Relaxed structures from a DFT study of Li on Al's site next to O on N's site in AlN (P63mc)

They can include metastable forms and reference structures, such as a clean host or a free molecule. Learned potentials proposed many of the starting structures, and made any amorphous part.

A periodic cell (Al149LiN149O, charge +1, net moment 2 μB), relaxed in HSE06:
300
Lattice="15.5237 0 0 -7.7618 13.4439 0 0 0 14.9044" pbc="T T T"
Al 0.006 1.789 -0.001
Al 3.1 1.795 -0.001
Al 6.191 1.803 0.003
Al 9.253 1.828 0.038
Al 12.471 1.825 0.038
Al -1.545 4.488 0.003
Al 1.552 4.481 -0.001
Al 4.653 4.484 -0.001
Al 7.752 4.491 0.003
Al 10.865 4.484 0.003
Al -3.105 7.17 0
Al -0.003 7.16 0.003
Al 3.11 7.167 -0.001
Al 6.215 7.163 0
Al 9.319 7.168 -0.001
Al 1.55 9.798 0.038
Al 4.684 9.818 0.001
Al 7.778 9.849 -0.001
Al -4.653 9.856 -0.001
Al -1.556 9.858 0.003
Al -6.201 12.546 0
Al 6.258 12.545 0.001
Al -3.118 12.551 0.003
Al -0.061 12.583 0.038
N -0.008 1.787 1.893
N 3.1 1.794 1.896
N 6.204 1.795 1.899
N 9.302 1.8 1.911
N 12.42 1.794 1.909
N -1.555 4.481 1.897
N 1.549 4.483 1.895
N 4.654 4.485 1.896
N 7.759 4.485 1.898
N 10.865 4.48 1.898
N -3.105 7.17 1.896
N -0.001 7.172 1.897
N 3.105 7.179 1.893
N 6.207 7.176 1.895
N 9.314 7.17 1.896
N -4.657 9.859 1.896
N -1.552 9.861 1.898
N 1.551 9.858 1.909
N 4.659 9.875 1.874
N 7.763 9.858 1.893
N -6.215 12.547 1.895
N -3.11 12.549 1.898
N 6.196 12.538 1.874
N -0.013 12.555 1.911
N 3.092 12.555 1.933
Al 1.55 0.896 2.484
Al 4.651 0.898 2.487
Al 7.752 0.902 2.505
Al 10.857 0.884 2.482
Al 13.968 0.89 2.491
Al -0.002 3.584 2.484
Al 3.102 3.587 2.484
Al 6.205 3.589 2.487
Al 9.311 3.594 2.496
Al 12.417 3.59 2.496
Al -1.554 6.275 2.487
Al 1.552 6.276 2.484
Al 4.656 6.276 2.484
Al 7.761 6.278 2.486
Al 10.866 6.275 2.485
Al -3.106 8.962 2.485
Al -0.005 8.962 2.496
Al 3.108 8.968 2.491
Al 6.212 8.967 2.484
Al 9.316 8.961 2.485
Al 7.759 11.647 2.484
Al -4.661 11.65 2.486
Al -1.562 11.65 2.496
Al 1.558 11.666 2.482
Al 4.632 11.666 2.486
N 1.549 0.896 4.38
N 4.654 0.898 4.382
N 7.758 0.899 4.395
N 10.863 0.905 4.389
N 13.969 0.892 4.383
N -0.002 3.584 4.38
N 3.103 3.586 4.38
N 6.207 3.587 4.382
N 9.311 3.589 4.388
N 12.418 3.586 4.388
N -1.553 6.274 4.382
N 1.552 6.276 4.38
N 4.655 6.276 4.38
N 7.76 6.277 4.382
N 10.866 6.275 4.381
N -3.106 8.963 4.381
N -0.002 8.963 4.388
N 3.108 8.967 4.383
N 6.206 8.966 4.379
N 9.312 8.964 4.381
N -4.661 11.652 4.382
N -1.558 11.652 4.388
N 1.543 11.65 4.389
N 4.658 11.651 4.386
N 7.757 11.653 4.379
Al -0.001 1.793 4.968
Al 3.101 1.794 4.968
Al 6.203 1.796 4.972
Al 9.313 1.797 4.975
Al 12.416 1.793 4.972
Al -1.552 4.482 4.97
Al 1.551 4.482 4.967
Al 4.654 4.483 4.968
Al 7.757 4.485 4.971
Al 10.865 4.484 4.972
Al -3.106 7.171 4.969
Al -0.001 7.169 4.97
Al 3.104 7.171 4.968
Al 6.207 7.172 4.967
Al 9.313 7.171 4.968
Al -4.658 9.859 4.968
Al -1.556 9.858 4.972
Al 1.55 9.861 4.972
Al 4.658 9.862 4.975
Al 7.761 9.859 4.967
Al -6.212 12.548 4.967
Al -3.11 12.55 4.971
Al -0.004 12.547 4.975
Al 6.207 12.546 4.975
Al 3.099 12.551 4.96
N -0.001 1.793 6.866
N 3.102 1.794 6.865
N 6.205 1.795 6.868
N 9.314 1.794 6.874
N 12.419 1.792 6.873
N -1.552 4.482 6.867
N 1.551 4.482 6.865
N 4.655 4.483 6.865
N 7.759 4.483 6.867
N 10.866 4.483 6.868
N -3.105 7.17 6.866
N 0 7.169 6.867
N 3.104 7.171 6.866
N 6.208 7.172 6.865
N 9.314 7.17 6.865
N -4.658 9.859 6.865
N -1.554 9.859 6.868
N 1.553 9.859 6.873
N 4.658 9.86 6.873
N 7.761 9.859 6.865
N -6.211 12.548 6.865
N -3.107 12.549 6.867
N -0.001 12.547 6.874
N 3.105 12.548 6.869
N 6.209 12.547 6.873
Al 7.757 0.899 7.448
Al 12.419 3.588 7.449
Al 7.762 6.275 7.45
Al -0.003 8.961 7.449
Al 9.315 8.962 7.45
Al -4.658 11.651 7.45
Al 1.552 0.897 7.45
Al 4.654 0.898 7.452
Al 10.866 0.895 7.452
Al 13.973 0.897 7.451
Al 0 3.586 7.451
Al 3.103 3.586 7.45
Al 6.207 3.587 7.452
Al 9.312 3.589 7.45
Al -1.553 6.274 7.451
Al 1.552 6.273 7.451
Al 4.656 6.274 7.45
Al 10.866 6.275 7.451
Al -3.106 8.962 7.451
Al 3.105 8.96 7.451
Al 6.212 8.961 7.452
Al -1.557 11.651 7.45
Al 1.553 11.653 7.452
Al 4.656 11.652 7.453
Al 7.764 11.65 7.452
N 1.552 0.896 9.349
N 4.655 0.897 9.35
N 7.757 0.899 9.347
N 0 3.585 9.35
N 3.104 3.586 9.349
N 6.208 3.586 9.35
N 9.314 3.588 9.348
N 12.419 3.587 9.348
N -1.553 6.274 9.349
N 1.552 6.274 9.35
N 4.657 6.274 9.349
N 7.763 6.274 9.348
N 10.867 6.274 9.35
N -3.104 8.962 9.35
N -0.002 8.961 9.348
N 9.316 8.961 9.348
N -4.657 11.65 9.348
N -1.555 11.65 9.348
N 10.867 0.892 9.364
N 13.975 0.895 9.351
N 3.107 8.96 9.351
N 6.212 8.961 9.352
N 4.66 11.65 9.364
N 7.765 11.65 9.352
N 1.556 11.653 9.364
Al 0.004 1.795 9.933
Al 3.104 1.794 9.933
Al 6.204 1.795 9.933
Al 9.306 1.798 9.92
Al 12.426 1.799 9.92
Al -1.551 4.483 9.932
Al 1.552 4.481 9.934
Al 4.656 4.481 9.933
Al 7.76 4.483 9.932
Al 10.866 4.483 9.932
Al -3.105 7.17 9.934
Al -0.001 7.168 9.932
Al 3.105 7.165 9.933
Al 6.211 7.166 9.931
Al 9.316 7.169 9.933
Al 1.55 9.85 9.92
Al 4.661 9.849 9.928
Al -4.656 9.858 9.933
Al -1.554 9.858 9.932
Al 7.767 9.856 9.931
Al -6.205 12.548 9.931
Al -3.107 12.549 9.932
Al 3.11 12.545 9.93
Al 6.22 12.549 9.928
Al -0.009 12.552 9.92
N 0 1.792 11.834
N 3.103 1.794 11.832
N 6.207 1.794 11.833
N 9.307 1.792 11.822
N 12.425 1.794 11.822
N -1.551 4.481 11.832
N 1.552 4.482 11.834
N 4.655 4.482 11.832
N 7.761 4.48 11.831
N 10.867 4.478 11.833
N -3.104 7.169 11.833
N 0.001 7.169 11.832
N 3.106 7.17 11.834
N 6.211 7.166 11.83
N 9.316 7.168 11.832
N -4.654 9.858 11.832
N -1.549 9.861 11.833
N 1.554 9.853 11.822
N 4.662 9.852 11.838
N 7.767 9.856 11.831
N -6.205 12.548 11.83
N -3.104 12.549 11.831
N 6.218 12.546 11.838
N -0.004 12.554 11.822
N 3.124 12.537 11.878
Al 1.555 0.896 12.416
Al 4.654 0.897 12.417
Al 7.754 0.901 12.414
Al 10.866 0.907 12.351
Al 13.976 0.9 12.408
Al 0.001 3.586 12.416
Al 3.104 3.585 12.417
Al 6.207 3.587 12.417
Al 9.312 3.588 12.413
Al 12.421 3.589 12.412
Al -1.552 6.274 12.415
Al 1.552 6.272 12.416
Al 4.659 6.271 12.416
Al 7.765 6.271 12.415
Al 10.868 6.273 12.417
Al -3.103 8.961 12.417
Al -0.003 8.959 12.412
Al 3.104 8.957 12.408
Al 6.224 8.951 12.411
Al 9.322 8.958 12.415
Al -4.653 11.65 12.415
Al 1.542 11.647 12.351
Al 4.69 11.632 12.372
Al 7.779 11.645 12.411
Al -1.557 11.652 12.413
O 4.81 11.563 14.242
N 1.55 0.892 14.315
N 4.651 0.897 14.317
N 7.751 0.902 14.317
N 13.96 0.874 14.312
N 10.861 1.109 14.255
N -0.003 3.58 14.317
N 3.102 3.586 14.316
N 6.206 3.59 14.317
N 9.308 3.595 14.314
N 12.423 3.59 14.314
N -1.552 6.274 14.314
N 1.555 6.279 14.317
N 4.659 6.278 14.315
N 7.765 6.276 14.314
N 10.869 6.271 14.316
N -3.101 8.962 14.316
N -0.002 8.957 14.314
N 3.119 8.984 14.312
N 6.223 8.957 14.31
N 9.322 8.958 14.314
N -4.657 11.648 14.314
N 1.366 11.55 14.255
N 7.773 11.643 14.31
N -1.564 11.652 14.314
Li 3.223 12.479 14.863

A periodic cell (Al149LiN149O, net moment 1 μB), relaxed in HSE06:
300
Lattice="15.5237 0 0 -7.7618 13.4439 0 0 0 14.9044" pbc="T T T"
Al 0.001 1.794 0
Al 3.104 1.793 0
Al 6.21 1.793 0
Al 9.314 1.793 -0.001
Al 12.419 1.792 0
Al -1.551 4.482 -0.001
Al 1.552 4.482 0
Al 4.658 4.482 0
Al 7.763 4.475 0.014
Al 10.867 4.478 -0.001
Al 0.002 7.171 -0.001
Al 3.105 7.171 0
Al 6.204 7.175 0.014
Al -1.55 9.861 -0.001
Al 1.553 9.86 0
Al 4.656 9.86 -0.001
Al 7.759 9.862 -0.001
Al -6.209 12.55 -0.001
Al -3.103 12.55 -0.001
Al 0 12.548 0
Al 3.104 12.548 0
Al 6.209 12.549 0
N 0 1.793 1.898
N 3.104 1.793 1.898
N 6.209 1.795 1.898
N 9.313 1.795 1.897
N 12.418 1.793 1.897
N -1.553 4.482 1.896
N 1.552 4.482 1.898
N 4.658 4.482 1.898
N 7.761 4.483 1.906
N 10.865 4.483 1.897
N -3.106 7.17 1.895
N 0 7.171 1.897
N 3.106 7.17 1.898
N 6.21 7.17 1.906
N 9.313 7.17 1.893
N -4.659 9.859 1.895
N -1.552 9.86 1.896
N 1.553 9.859 1.898
N 4.658 9.858 1.897
N 7.761 9.858 1.897
N -6.21 12.548 1.896
N -3.105 12.548 1.897
N 0 12.549 1.898
N 3.104 12.548 1.897
N 6.209 12.548 1.897
Al 1.551 0.896 2.484
Al 4.656 0.896 2.484
Al 7.762 0.897 2.484
Al 10.866 0.897 2.484
Al 13.971 0.897 2.484
Al -0.002 3.585 2.484
Al 3.103 3.585 2.484
Al 6.208 3.585 2.489
Al 9.316 3.585 2.488
Al 12.419 3.586 2.483
Al -1.554 6.274 2.484
Al 1.551 6.274 2.484
Al 4.655 6.273 2.489
Al 7.766 6.277 2.494
Al 10.865 6.276 2.487
Al -3.105 8.963 2.483
Al -0.001 8.963 2.484
Al 3.104 8.963 2.484
Al 6.209 8.966 2.488
Al 9.315 8.962 2.487
Al -4.658 11.651 2.484
Al -1.553 11.651 2.484
Al 1.552 11.652 2.484
Al 4.657 11.652 2.484
Al 7.762 11.652 2.483
N 1.551 0.895 4.382
N 4.655 0.895 4.381
N 7.761 0.896 4.382
N 10.865 0.896 4.381
N 13.97 0.896 4.381
N -0.003 3.585 4.382
N 3.103 3.585 4.382
N 6.208 3.585 4.387
N 9.312 3.585 4.385
N 12.417 3.586 4.379
N -1.555 6.274 4.38
N 1.55 6.274 4.381
N 4.655 6.274 4.387
N 7.763 6.275 4.397
N 10.861 6.276 4.384
N -3.106 8.962 4.378
N -0.002 8.963 4.381
N 3.104 8.963 4.382
N 6.208 8.962 4.385
N 9.313 8.958 4.384
N -4.659 11.65 4.38
N -1.554 11.651 4.381
N 1.551 11.652 4.381
N 4.656 11.651 4.381
N 7.761 11.651 4.379
Al -0.002 1.792 4.969
Al 3.102 1.79 4.968
Al 6.207 1.788 4.968
Al 9.314 1.791 4.969
Al 12.418 1.794 4.968
Al -1.555 4.483 4.971
Al 1.549 4.481 4.968
Al 4.653 4.479 4.969
Al 7.762 4.478 4.969
Al 10.868 4.484 4.972
Al -3.108 7.171 4.974
Al -0.005 7.17 4.969
Al 3.099 7.171 4.968
Al 6.206 7.173 4.969
Al 9.318 7.173 4.994
Al -4.658 9.857 4.974
Al -1.556 9.858 4.969
Al 1.55 9.859 4.968
Al 4.655 9.861 4.969
Al 7.764 9.859 4.972
Al -6.21 12.545 4.971
Al -3.107 12.545 4.969
Al -0.002 12.546 4.968
Al 3.104 12.548 4.968
Al 6.21 12.547 4.968
N -0.002 1.792 6.866
N 3.102 1.791 6.865
N 6.207 1.789 6.865
N 9.312 1.791 6.867
N 12.417 1.791 6.864
N -1.555 4.482 6.868
N 1.549 4.481 6.865
N 4.652 4.479 6.867
N 7.757 4.478 6.876
N 10.864 4.477 6.861
N -3.107 7.172 6.863
N -0.002 7.171 6.865
N 3.1 7.171 6.865
N 6.204 7.169 6.876
N 9.302 7.164 6.906
N -4.657 9.857 6.863
N -1.553 9.859 6.866
N 1.551 9.859 6.865
N 4.654 9.859 6.867
N 7.756 9.86 6.861
N -6.211 12.546 6.868
N -3.106 12.546 6.865
N -0.001 12.547 6.865
N 3.103 12.548 6.865
N 6.207 12.548 6.864
Al 6.2 3.577 7.448
Al 9.322 3.584 7.448
Al 4.644 6.271 7.448
Al 7.749 6.267 7.413
Al 6.212 8.971 7.448
Al 1.549 0.893 7.453
Al 4.653 0.892 7.451
Al 7.761 0.894 7.451
Al 10.867 0.896 7.451
Al 13.969 0.896 7.452
Al -0.005 3.585 7.453
Al 3.097 3.581 7.451
Al 12.416 3.585 7.458
Al -1.559 6.277 7.46
Al 1.546 6.274 7.451
Al 10.875 6.267 7.501
Al -3.109 8.961 7.459
Al -0.003 8.963 7.453
Al 3.101 8.964 7.451
Al 9.312 8.974 7.501
Al -4.658 11.646 7.46
Al -1.555 11.65 7.453
Al 1.551 11.651 7.451
Al 4.657 11.653 7.451
Al 7.76 11.65 7.458
N 4.657 0.9 9.349
N 7.762 0.899 9.35
N 13.969 0.896 9.349
N 3.1 3.583 9.349
N 6.2 3.581 9.347
N 9.305 3.596 9.347
O 7.605 6.184 9.284
N 10.947 6.215 9.349
N 1.555 6.273 9.349
N 4.649 6.269 9.347
N 3.106 8.962 9.35
N 6.214 8.95 9.347
N 9.302 9.063 9.35
N 1.553 11.652 9.349
N 1.55 0.897 9.351
N 10.863 0.896 9.35
N -0.001 3.584 9.351
N 12.426 3.562 9.353
N -1.534 6.277 9.354
N -3.1 8.966 9.354
N 0.004 8.966 9.351
N 4.655 11.65 9.35
N -4.646 11.667 9.354
N -1.549 11.654 9.351
N 7.745 11.67 9.353
Li 9.324 7.177 9.717
Al -0.003 1.792 9.934
Al 3.101 1.789 9.935
Al 6.206 1.786 9.934
Al 9.314 1.795 9.933
Al 12.421 1.787 9.937
Al 7.751 4.449 9.924
Al -1.558 4.484 9.931
Al 1.547 4.481 9.935
Al 4.646 4.475 9.934
Al 10.881 4.492 9.931
Al -3.119 7.161 9.927
Al 0.002 7.173 9.936
Al 3.097 7.172 9.934
Al 6.176 7.178 9.924
Al -4.673 9.853 9.928
Al -1.555 9.858 9.935
Al 1.552 9.861 9.935
Al 4.659 9.859 9.933
Al 7.777 9.868 9.931
Al -6.21 12.543 9.931
Al -3.102 12.55 9.936
Al 0.001 12.548 9.935
Al 3.103 12.547 9.935
Al 6.205 12.553 9.937
N -0.001 1.793 11.834
N 3.106 1.794 11.834
N 6.212 1.796 11.832
N 9.312 1.797 11.832
N 12.419 1.787 11.837
N -1.551 4.481 11.835
N 1.554 4.483 11.834
N 4.657 4.482 11.832
N 7.759 4.494 11.808
N 10.873 4.466 11.838
N -3.087 7.176 11.838
N 0.01 7.174 11.836
N 3.108 7.172 11.832
N 6.218 7.162 11.808
N -4.644 9.873 11.838
N -1.546 9.863 11.835
N 1.556 9.861 11.834
N 4.659 9.856 11.832
N 7.751 9.873 11.838
N -6.21 12.55 11.835
N 3.104 12.548 11.834
N -3.097 12.556 11.836
N 0.003 12.551 11.834
N 6.204 12.552 11.837
N 9.316 7.172 12.059
Al 1.552 0.897 12.418
Al 4.658 0.899 12.42
Al 7.763 0.896 12.419
Al 10.866 0.896 12.419
Al 13.971 0.897 12.422
Al 0 3.585 12.418
Al 3.102 3.584 12.42
Al 6.205 3.582 12.416
Al 9.319 3.587 12.416
Al 12.426 3.576 12.419
Al 7.718 6.249 12.449
Al 10.924 6.246 12.408
Al -1.541 6.276 12.416
Al 1.555 6.274 12.42
Al 4.652 6.272 12.416
Al -3.1 8.966 12.417
Al 0.002 8.965 12.419
Al 3.105 8.965 12.419
Al 6.213 8.967 12.416
Al 9.318 9.027 12.408
Al -4.65 11.662 12.416
Al -1.55 11.653 12.419
Al 1.553 11.652 12.42
Al 4.656 11.652 12.419
Al 7.757 11.663 12.419
N 1.553 0.898 14.317
N 4.658 0.9 14.318
N 7.762 0.898 14.317
N 10.865 0.897 14.318
N 13.972 0.897 14.32
N 0.002 3.586 14.317
N 3.107 3.587 14.318
N 6.213 3.589 14.313
N 9.309 3.588 14.314
N 12.42 3.584 14.319
N -1.548 6.274 14.317
N 1.556 6.274 14.318
N 4.662 6.276 14.313
N 7.756 6.271 14.33
N 10.871 6.272 14.315
N -3.102 8.965 14.318
N 0.002 8.964 14.318
N 3.106 8.963 14.317
N 6.209 8.958 14.314
N 9.314 8.969 14.315
N -4.656 11.656 14.317
N -1.551 11.654 14.318
N 1.553 11.652 14.318
N 4.657 11.651 14.318
N 7.761 11.654 14.319
Al -3.098 7.174 14.902
Al 9.32 7.174 14.9
Al -4.651 9.864 14.902

A periodic cell (Al149LiN149O, charge -1), relaxed in HSE06:
300
Lattice="15.5237 0 0 -7.7618 13.4439 0 0 0 14.9044" pbc="T T T"
Al -0.01 1.789 -0.001
Al 3.103 1.794 0.001
Al 6.215 1.789 0
Al -1.552 4.484 0.004
Al 1.552 4.482 0.001
Al 4.655 4.482 0.001
Al 7.759 4.482 0.002
Al -3.103 7.169 0
Al -0.002 7.168 0.004
Al 3.103 7.18 -0.001
Al 6.21 7.168 0.002
Al 9.316 7.166 0.001
Al 4.662 9.84 0
Al -4.653 9.859 0.001
Al 7.768 9.855 0.001
Al -6.208 12.548 0.002
Al -3.107 12.55 0.002
Li 3.035 12.588 0.032
Al 6.228 12.552 0
N -0.004 1.789 1.898
N 3.101 1.794 1.9
N 6.205 1.795 1.9
N 9.308 1.799 1.902
N 12.424 1.8 1.903
N -1.55 4.484 1.903
N 1.551 4.482 1.899
N 4.654 4.484 1.9
N 7.757 4.487 1.902
N 10.866 4.483 1.898
N -3.105 7.17 1.899
N -0.001 7.166 1.903
N 3.106 7.175 1.898
N 6.208 7.174 1.899
N 9.313 7.171 1.899
N -4.658 9.859 1.899
N -1.554 9.858 1.898
N 1.548 9.85 1.903
N 4.663 9.871 1.88
N 7.763 9.858 1.898
N -6.214 12.547 1.899
N -3.112 12.549 1.902
N -0.009 12.549 1.902
N 6.202 12.536 1.88
N 3.115 12.542 2.037
Al 1.549 0.896 2.483
Al 4.657 0.897 2.483
Al 7.768 0.893 2.476
Al 10.865 0.873 2.465
Al 13.958 0.893 2.478
Al -0.003 3.583 2.483
Al 3.103 3.586 2.484
Al 6.209 3.584 2.483
Al 9.313 3.58 2.479
Al 12.418 3.581 2.482
Al -1.552 6.274 2.486
Al 1.552 6.277 2.483
Al 4.655 6.277 2.483
Al 7.76 6.275 2.485
Al 10.867 6.271 2.482
Al -3.102 8.964 2.482
Al 0.002 8.965 2.482
Al 3.101 8.976 2.478
Al 6.207 8.968 2.482
Al 9.315 8.962 2.485
Al -4.659 11.652 2.485
Al -1.548 11.655 2.479
Al 1.572 11.664 2.465
Al 4.631 11.666 2.502
Al 7.755 11.651 2.482
N 1.551 0.896 4.382
N 4.654 0.897 4.382
N 7.758 0.898 4.382
N 10.866 0.919 4.392
N 13.972 0.891 4.38
N 0 3.584 4.382
N 3.104 3.586 4.383
N 6.207 3.587 4.382
N 9.311 3.593 4.381
N 12.421 3.591 4.383
N -1.553 6.274 4.384
N 1.553 6.274 4.382
N 4.657 6.275 4.382
N 7.76 6.277 4.384
N 10.866 6.276 4.382
N -3.107 8.962 4.382
N -0.004 8.958 4.383
N 3.109 8.964 4.38
N 6.21 8.961 4.381
N 9.313 8.963 4.384
N 1.532 11.64 4.392
N 4.68 11.638 4.407
N -4.66 11.651 4.384
N -1.561 11.65 4.381
N 7.763 11.652 4.381
Al 3.1 12.55 4.914
Al -0.004 1.791 4.965
Al 3.104 1.793 4.967
Al 6.21 1.792 4.964
Al 9.315 1.795 4.961
Al 12.415 1.794 4.963
Al -1.554 4.482 4.967
Al 1.551 4.482 4.967
Al 4.656 4.482 4.967
Al 7.761 4.482 4.965
Al 10.865 4.48 4.964
Al -3.106 7.17 4.967
Al -0.001 7.171 4.967
Al 3.104 7.174 4.965
Al 6.209 7.171 4.968
Al 9.314 7.17 4.968
Al -4.657 9.859 4.968
Al -1.552 9.86 4.964
Al 1.549 9.862 4.963
Al 4.659 9.858 4.977
Al 7.76 9.86 4.968
Al -6.211 12.548 4.968
Al -3.106 12.548 4.965
Al -0.002 12.546 4.961
Al 6.211 12.546 4.977
N 3.105 12.547 6.842
N 0 1.793 6.865
N 3.103 1.793 6.866
N 6.206 1.795 6.863
N 9.31 1.796 6.863
N 12.423 1.794 6.865
N -1.552 4.482 6.866
N 1.552 4.482 6.866
N 4.656 4.482 6.866
N 7.76 4.483 6.865
N 10.866 4.483 6.863
N -3.106 7.17 6.866
N -0.001 7.169 6.866
N 3.104 7.169 6.865
N 6.209 7.171 6.868
N 9.314 7.17 6.867
N -4.658 9.859 6.867
N -1.554 9.859 6.863
N 1.553 9.854 6.865
N 4.658 9.854 6.875
N 7.761 9.859 6.868
N -6.21 12.547 6.867
N -3.107 12.548 6.865
N -0.005 12.549 6.863
N 6.214 12.549 6.875
Al 7.761 0.897 7.446
Al 10.865 0.891 7.436
Al 9.314 3.583 7.449
Al 12.418 3.584 7.449
Al 0 8.964 7.449
Al -1.551 11.652 7.449
Al 1.556 11.656 7.436
Al 4.649 11.656 7.443
Al 1.551 0.897 7.452
Al 4.658 0.896 7.451
Al 13.97 0.898 7.453
Al -0.001 3.585 7.451
Al 3.104 3.585 7.452
Al 6.209 3.584 7.451
Al -1.552 6.274 7.452
Al 1.551 6.275 7.451
Al 4.656 6.274 7.452
Al 7.762 6.273 7.452
Al 10.867 6.272 7.453
Al -3.103 8.963 7.453
Al 3.102 8.963 7.453
Al 6.209 8.963 7.456
Al 9.315 8.962 7.453
Al -4.656 11.652 7.452
Al 7.761 11.652 7.456
N 4.656 0.897 9.349
N 7.759 0.898 9.34
N 10.866 0.893 9.337
N 13.973 0.896 9.349
N 0 3.585 9.35
N 6.209 3.585 9.349
N 9.314 3.586 9.345
N 12.418 3.586 9.345
N -1.553 6.274 9.35
N 1.552 6.274 9.35
N -0.002 8.963 9.345
N 3.106 8.961 9.349
N -1.554 11.65 9.345
N 1.555 11.654 9.337
N 4.655 11.652 9.349
N 1.552 0.897 9.351
N 3.104 3.585 9.351
N 4.656 6.274 9.351
N 7.762 6.273 9.351
N 10.867 6.273 9.351
N -3.104 8.962 9.351
N 6.21 8.962 9.355
N 9.315 8.962 9.352
N -4.657 11.651 9.351
N 7.763 11.651 9.355
Al -0.002 1.793 9.938
Al 3.106 1.792 9.938
Al 6.213 1.791 9.937
Al 9.315 1.789 9.933
Al 12.413 1.791 9.933
Al -1.556 4.48 9.938
Al 1.551 4.482 9.937
Al 4.658 4.481 9.938
Al 7.764 4.478 9.938
Al 10.866 4.477 9.939
Al -3.104 7.17 9.939
Al -0.001 7.173 9.938
Al 3.103 7.172 9.938
Al 6.21 7.168 9.938
Al 9.315 7.168 9.938
Al -4.655 9.859 9.938
Al -1.549 9.861 9.939
Al 1.551 9.865 9.933
Al 4.654 9.861 9.934
Al 7.763 9.858 9.939
Al -6.208 12.548 9.938
Al -3.101 12.547 9.938
Al 0.003 12.549 9.933
Al 6.206 12.549 9.934
Al 3.1 12.55 9.947
N 0 1.792 11.836
N 3.104 1.793 11.835
N 6.207 1.794 11.833
N 9.308 1.792 11.818
N 12.423 1.794 11.818
N -1.553 4.481 11.833
N 1.552 4.482 11.835
N 4.656 4.482 11.835
N 7.761 4.481 11.833
N 10.866 4.479 11.836
N -3.105 7.17 11.836
N 0 7.17 11.833
N 3.105 7.17 11.836
N 6.21 7.169 11.835
N 9.315 7.169 11.836
N -4.656 9.859 11.836
N -1.55 9.861 11.836
N 1.554 9.854 11.818
N 4.658 9.86 11.839
N 7.764 9.858 11.837
N -6.208 12.548 11.835
N -3.105 12.548 11.833
N 3.113 12.543 11.847
N 6.209 12.546 11.839
N -0.002 12.553 11.818
Al 1.551 0.897 12.422
Al 4.66 0.896 12.423
Al 7.768 0.893 12.424
Al 13.961 0.902 12.416
Al -0.003 3.586 12.422
Al 3.104 3.585 12.422
Al 6.211 3.583 12.423
Al 9.314 3.573 12.429
Al 12.417 3.577 12.429
Al -1.551 6.273 12.423
Al 1.55 6.276 12.422
Al 4.656 6.274 12.423
Al 7.763 6.27 12.423
Al 10.868 6.269 12.424
Al -3.099 8.964 12.424
Al 0.006 8.968 12.429
Al 3.095 8.968 12.416
Al 6.212 8.96 12.42
Al 9.318 8.96 12.422
Al -4.653 11.652 12.423
Al -1.542 11.657 12.429
Al 4.655 11.652 12.395
Al 7.765 11.651 12.42
Al 10.864 0.901 12.466
Al 1.547 11.652 12.466
O 4.827 11.553 14.243
N 1.549 0.896 14.32
N 4.651 0.9 14.32
N 7.755 0.9 14.318
N 13.963 0.882 14.314
N 10.872 1.009 14.289
N 0.001 3.583 14.32
N 3.103 3.586 14.319
N 6.203 3.588 14.32
N 9.299 3.603 14.322
N 12.435 3.603 14.322
N -1.55 6.273 14.32
N 1.555 6.274 14.32
N 4.655 6.277 14.32
N 7.759 6.278 14.32
N 10.867 6.274 14.32
N -0.007 8.939 14.322
N -3.105 8.962 14.32
N 3.112 8.977 14.314
N 6.214 8.96 14.318
N 9.317 8.961 14.319
N 1.457 11.59 14.289
N 7.767 11.649 14.318
N -4.663 11.652 14.32
N -1.576 11.656 14.322
Al 9.337 1.78 14.898
Al 12.388 1.79 14.903
Al 10.866 4.472 14.901
Al -1.544 9.864 14.901
Al 1.539 9.887 14.903
Al 0.023 12.534 14.898
